Relaxed crystal structures

LiCaSi2 (Pnma), relaxed in r2SCAN:
{"group": "Pnma", "cell": {"a": 7.953, "b": 3.802, "c": 10.638}, "sites": [["Li", "4c", 0.0011, 0.25, 0.1119], ["Ca", "4c", 0.3671, 0.25, 0.8641], ["Si", "4c", 0.2688, 0.25, 0.5685], ["Si", "4c", 0.3328, 0.25, 0.1734]]}

CaNiGe (P4/nmm), relaxed in revTPSS:
{"group": "P4/nmm", "origin": 2, "cell": {"a": 4.128, "c": 6.613}, "sites": [["Ca", "2c", 0.25, 0.25, 0.3203], ["Ni", "2a", 0.75, 0.25, 0], ["Ge", "2c", 0.25, 0.25, 0.8153]]}

CaNiGe (P21/c), relaxed in revTPSS:
{"group": "P2_1/c", "cell": {"a": 5.926, "b": 5.855, "c": 7.412, "beta": 118.57}, "sites": [["Ca", "4e", 0.2035, 0.1404, 0.3904], ["Ni", "4e", 0.3896, 0.5933, 0.3199], ["Ge", "4e", 0.2509, 0.6418, 0.5608]]}

LiCa2Si3 (Pnnm), relaxed in r2SCAN:
{"group": "Pnnm", "cell": {"a": 10.496, "b": 11.23, "c": 4.378}, "sites": [["Li", "4g", 0.1398, 0.2186, 0], ["Ca", "4g", 0.178, 0.9265, 0], ["Ca", "4g", 0.4495, 0.1507, 0], ["Si", "4g", 0.1081, 0.4609, 0], ["Si", "4g", 0.2446, 0.6329, 0], ["Si", "4g", 0.4651, 0.5985, 0]]}
